Relaxed point defects in AsPO5 (P212121)

Each is one defect in a periodic cell, named by the atoms that it adds and removes. Nearby atoms may have rearranged, and its site needn't be the most stable one. Unless it was free, the lattice is the bulk crystal's, which may come from another functional.

One interstitial O atom (As16O81P16, charge -2), loosely relaxed in r2SCAN:
113
Lattice="0 8.1826 -8.4712 0 8.1826 8.4712 9.0967 8.1826 0" pbc="T T T"
O 3.075 12.144 -6.824
P 7.356 16.024 -6.563
O 5.316 13.034 -6.503
O 7.767 14.545 -6.359
O 8.462 17.02 -6.276
O 1.466 10.385 -6.152
P 6.3 11.937 -6.16
O 1.612 7.928 -5.579
O 6.14 16.151 -5.63
As 0.619 9.369 -4.987
O 4.08 10.726 -4.681
O 6.566 12.227 -4.671
O 2.028 12.198 -4.595
O 8.636 18.909 -4.609
O 4.366 8.21 -3.828
O 6.338 9.738 -3.794
O 4.326 16.393 -3.836
O 8.883 16.371 -3.809
O 6.352 17.855 -3.805
O 1.805 9.639 -3.698
As 2.82 11.095 -3.491
As 7.414 11.109 -3.509
As 7.394 19.234 -3.411
O 8.572 12.532 -3.304
O 3.942 12.457 -2.861
O 8.42 20.627 -2.802
P 4.044 8.538 -2.35
P 4.04 16.681 -2.335
P 8.578 16.657 -2.321
O 1.045 5.938 -2.246
O 3.655 10.013 -2.163
O 8.218 10.02 -2.223
O 6.3 11.68 -2.162
P 0.461 4.507 -2.123
O 1.665 11.608 -2.117
O 0.923 14.081 -2.095
O 5.51 14.094 -2.067
O 8.128 18.122 -2.111
O 6.175 19.757 -2.137
O 2.984 7.505 -2.01
O 2.968 15.645 -2.015
O 7.55 15.592 -1.964
P 0.54 12.597 -1.881
P 5.116 12.614 -1.896
O 5.281 16.569 -1.451
O 0.715 8.385 -1.408
O 5.276 8.413 -1.432
O 8.679 12.494 -0.948
As 1.693 6.951 -0.823
As 6.227 6.993 -0.793
As 1.681 15.165 -0.796
As 6.258 15.14 -0.707
O 2.675 5.563 -0.38
O 0.166 12.313 -0.403
O 4.713 12.299 -0.429
O 7.201 21.947 -0.359
O 2.619 13.736 -0.349
O 7.041 13.776 -0.034
O 0.38 6.586 0.3
O 4.9 6.697 0.332
O 4.818 14.917 0.332
O 2.412 8.128 0.422
O 6.985 8.136 0.434
O 0.363 14.88 0.36
O 2.395 16.316 0.441
O 6.929 16.366 0.46
O 0.871 3.77 0.761
As 3.941 5.267 0.831
As 3.962 13.458 0.793
As 8.511 21.643 0.803
As 8.701 13.253 0.863
O 2.992 12.037 1.423
O 7.557 20.218 1.427
O 7.525 11.977 1.488
P 2.809 7.856 1.884
P 2.786 16.001 1.909
P 7.368 15.992 1.909
O 0.692 12.965 2.033
O 3.261 6.412 2.114
O 3.905 8.887 2.144
O 1.362 10.46 2.132
O 5.218 12.969 2.056
O 3.182 14.519 2.102
O 8.51 17.008 2.087
O 5.86 18.661 2.103
P 1.584 3.823 2.238
O 5.848 10.468 2.177
O 7.758 14.574 2.169
O 3.918 16.983 2.158
P 1.767 11.931 2.344
P 6.299 11.941 2.379
O 0.592 5.049 2.525
O 1.634 7.981 2.859
O 6.183 16.203 2.885
As 0.56 9.346 3.389
As 5.105 9.373 3.442
As 5.125 17.557 3.428
O 8.558 18.859 3.684
O 2.086 12.236 3.824
O 4.071 10.746 3.856
O 6.604 12.219 3.874
O 8.889 16.375 4.607
O 1.762 9.711 4.654
As 2.812 11.074 5.063
O 3.879 12.465 5.645
P 8.588 16.71 6.088
O 3.579 9.963 6.345
O 1.599 11.638 6.298
O 5.504 14.065 6.37
O 7.505 15.7 6.444
P 5.071 12.597 6.599
O 0.716 8.397 7.011
O 4.704 12.298 8.066

One interstitial O atom (As16O81P16, charge -1, atomic moments summing to 0.9 μB), loosely relaxed in r2SCAN:
113
Lattice="0 8.1826 -8.4712 0 8.1826 8.4712 9.0967 8.1826 0" pbc="T T T"
P 7.337 16.153 -6.691
O 3.062 12.294 -6.598
O 5.35 13.146 -6.391
O 7.836 14.724 -6.376
O 8.332 17.266 -6.376
O 1.212 10.78 -6.193
P 6.313 12.026 -6.048
O 1.483 8.134 -5.908
As 0.549 9.502 -5.104
O 4.205 10.729 -4.467
O 6.554 12.2 -4.533
O 8.66 18.985 -4.453
O 2.261 12.197 -4.336
O 4.367 8.142 -3.971
O 8.84 16.395 -4.006
O 1.876 9.573 -3.923
O 6.374 17.811 -3.936
As 7.365 10.989 -3.421
As 2.847 10.926 -3.325
As 7.327 19.173 -3.328
O 8.353 12.417 -2.883
P 4.062 8.329 -2.469
O 3.806 12.254 -2.514
P 4.016 16.562 -2.497
P 8.583 16.562 -2.492
O 8.296 20.513 -2.546
O 1.042 5.701 -2.204
O 3.043 7.241 -2.168
O 8.142 9.826 -2.192
O 3.02 15.458 -2.162
O 7.572 15.458 -2.155
O 3.555 9.743 -2.117
O 1.509 11.322 -2.051
O 6.161 11.411 -2.078
O 1.002 13.865 -2.084
O 5.501 13.911 -2.108
O 8.053 17.965 -2.121
O 6.032 19.547 -2.078
P 0.467 4.3 -1.939
P 0.513 12.433 -1.755
O 0.81 8.274 -1.724
P 5.095 12.459 -1.749
O 5.304 16.468 -1.663
O 5.334 8.239 -1.616
As 1.72 6.887 -0.938
As 1.736 15.067 -0.888
As 6.245 15.116 -0.909
As 6.273 6.882 -0.85
O 9.062 12.232 -0.527
O 2.686 5.538 -0.337
O 2.697 13.704 -0.303
O 7.115 13.714 -0.309
O 7.234 21.884 -0.285
O 0.237 12.277 -0.236
O 4.833 12.296 -0.23
O 0.26 6.748 0.034
O 2.462 8.139 0.231
O 2.5 16.326 0.241
O 6.998 16.352 0.236
O 4.937 6.691 0.294
O 7.039 8.139 0.27
O 0.413 14.9 0.284
O 4.926 14.934 0.277
As 8.526 13.509 0.719
As 3.95 5.326 0.914
As 4.023 13.539 0.87
As 8.567 21.706 0.875
O 0.968 4.908 1.401
O 3.063 12.164 1.604
O 7.616 12.188 1.631
O 7.622 20.33 1.625
P 2.775 7.986 1.735
P 7.33 16.124 1.732
P 2.772 16.152 1.756
O 7.853 14.708 2.002
O 8.338 17.226 2.05
O 3.292 6.59 2.092
O 3.784 9.092 2.054
O 1.282 10.618 2.1
O 5.833 10.639 2.139
O 0.763 13.148 2.127
O 5.31 13.166 2.147
O 3.247 14.716 2.084
O 3.808 17.221 2.091
O 5.83 18.775 2.114
P 1.773 12.04 2.425
P 6.334 12.068 2.464
O 1.48 8.075 2.559
O 6.042 8.081 2.607
O 6.065 16.219 2.604
P 1.622 4.105 2.65
As 0.528 9.415 3.319
As 5.078 9.448 3.339
O 0.62 5.068 3.425
As 5.11 17.583 3.353
O 4.126 10.816 3.915
O 2.048 12.231 3.935
O 8.674 18.96 3.863
O 6.594 12.241 3.98
O 4.298 8.196 4.466
O 1.862 9.61 4.476
O 8.876 16.355 4.477
O 6.447 17.766 4.518
As 2.793 10.991 5.073
O 3.756 12.354 5.833
P 8.595 16.557 5.987
O 3.519 9.805 6.294
O 1.495 11.367 6.297
O 7.575 15.478 6.341
O 5.537 13.878 6.398
P 5.01 12.461 6.712
O 0.784 8.25 6.823
O 4.696 12.251 8.211

One interstitial P atom (As16O80P17, charge +4, atomic moments summing to 0.9 μB), loosely relaxed in r2SCAN:
113
Lattice="0 8.1826 -8.4712 0 8.1826 8.4712 9.0967 8.1826 0" pbc="T T T"
O 3.04 12.161 -6.935
P 7.312 16.104 -6.639
O 5.309 13.111 -6.433
O 7.806 14.672 -6.361
O 1.221 10.72 -6.311
O 8.306 17.206 -6.262
P 6.334 12.048 -6.055
P 1.917 12.013 -5.945
O 1.504 8.094 -5.821
As 5.057 9.494 -5.086
As 0.534 9.405 -5.043
O 4.114 10.852 -4.526
O 2.134 12.268 -4.469
O 6.519 12.312 -4.539
O 8.743 18.997 -4.485
O 4.376 8.238 -3.957
O 1.895 9.633 -3.926
O 6.404 9.71 -3.928
O 4.35 16.364 -3.851
O 8.928 16.358 -3.862
O 6.499 17.773 -3.93
As 7.254 11.136 -3.354
As 7.403 19.186 -3.352
As 2.806 11.011 -3.309
O 8.277 12.515 -2.677
O 8.315 20.599 -2.659
O 3.721 12.422 -2.638
P 4.106 8.453 -2.459
P 3.987 16.648 -2.372
P 8.588 16.599 -2.38
O 3.062 7.335 -2.21
O 6.065 19.596 -2.197
O 3.575 9.859 -2.114
O 8.085 9.973 -2.148
O 1.503 11.426 -2.109
O 6.041 11.532 -2.097
O 0.97 13.978 -2.097
O 5.391 14.06 -2.132
O 7.516 15.539 -2.069
O 2.982 15.553 -2.08
O 8.134 18.036 -2.082
O 0.942 5.798 -2.034
P 0.499 4.328 -1.925
P 0.494 12.537 -1.797
P 4.975 12.596 -1.805
O 5.338 8.331 -1.576
O 0.748 8.256 -1.471
O 5.262 16.613 -1.487
As 1.878 6.946 -0.979
As 6.322 6.954 -0.876
As 6.165 15.186 -0.914
As 1.687 15.154 -0.847
O 7.08 13.639 -0.54
O 0.186 3.908 -0.422
O 2.679 5.526 -0.337
O 0.212 12.325 -0.293
O 4.734 12.365 -0.302
O 2.659 13.776 -0.304
O 7.228 21.924 -0.316
O 4.943 6.726 0.232
O 2.58 8.147 0.256
O 7.027 8.163 0.328
O 0.373 14.955 0.309
O 2.482 16.364 0.305
O 0.518 6.662 0.433
O 4.992 14.939 0.363
O 7.175 16.191 0.36
As 8.137 12.957 0.555
As 4.104 5.282 0.76
As 3.965 13.561 0.851
As 8.557 21.723 0.855
O 7.391 11.676 1.429
O 3.064 12.149 1.564
O 7.614 20.331 1.59
P 2.952 7.84 1.704
P 2.782 16.152 1.803
P 0.547 6.559 1.94
P 7.352 16.312 1.86
O 3.356 6.416 2.032
O 5.345 13.086 2.049
O 5.628 10.467 2.144
O 1.28 10.615 2.147
O 0.766 13.148 2.096
O 3.274 14.712 2.109
O 3.824 17.231 2.119
O 8.404 17.397 2.091
O 5.845 18.784 2.141
O 3.676 8.976 2.291
O 0.887 5.134 2.374
P 6.157 11.869 2.437
P 1.789 12.073 2.405
O 8.184 14.98 2.415
O 1.462 7.695 2.501
O 6.004 7.992 2.666
O 6.108 16.274 2.684
As 5.121 9.342 3.481
As 0.423 9.717 3.478
O 6.646 12.161 3.85
O 2.096 12.261 3.909
O 4.198 10.774 3.977
O 8.619 19.235 3.956
O 1.861 9.636 4.458
O 8.836 16.553 4.505
As 2.857 11.055 5.052
O 3.784 12.44 5.778
P 8.571 16.71 6.056
O 1.514 11.45 6.223
O 3.479 9.897 6.335
O 5.576 13.967 6.338
O 7.574 15.593 6.337
P 5.083 12.534 6.593
O 0.755 8.384 6.875
O 4.785 12.262 8.102
